Relaxed point defects in Ni4P9Ge3 (R-3)

Each is one defect in a periodic cell, named by the atoms that it adds and removes. Nearby atoms may have rearranged, and its site needn't be the most stable one. Unless it was free, the lattice is the bulk crystal's, which may come from another functional.

One interstitial He atom (Ge6HeNi8P18), relaxed in r2SCAN with the lattice free:
33
Lattice="5.5864 -3.2253 -4.5707 5.5864 3.2253 4.5707 11.1728 -6.4506 4.5707" pbc="T T T"
Ge 9.219 -4.383 -1.358
Ni 5.586 -3.225 -1.148
Ni 11.188 -3.144 -1.08
P 12.239 -4.832 -0.035
P 7.521 -3.339 0.035
P 4.718 -1.493 0.035
He 0 0 0
P 14.793 -7.627 0.974
P 10.381 -2.728 0.974
P 2.758 0.679 0.974
Ni 11.173 -6.451 1.148
Ni 2.731 -1.559 1.08
Ni 8.457 -1.585 1.08
Ge 13.992 -3.884 1.358
Ge 6.4 -0.5 1.358
P 17.923 -8.051 2.269
P 13.162 -6.647 2.302
P 10.348 -4.63 2.302
P 11.998 -1.82 2.269
P 9.184 0.196 2.269
P 4.422 1.601 2.302
Ge 15.946 -5.951 3.213
Ge 8.354 -2.567 3.213
Ni 13.888 -4.865 3.491
Ni 19.615 -4.892 3.491
P 19.588 -7.129 3.597
P 11.964 -3.723 3.597
P 7.553 1.176 3.597
P 17.628 -4.958 4.536
P 14.824 -3.111 4.536
P 10.107 -1.619 4.605
Ni 11.158 -3.306 5.65
Ge 13.127 -2.067 5.928
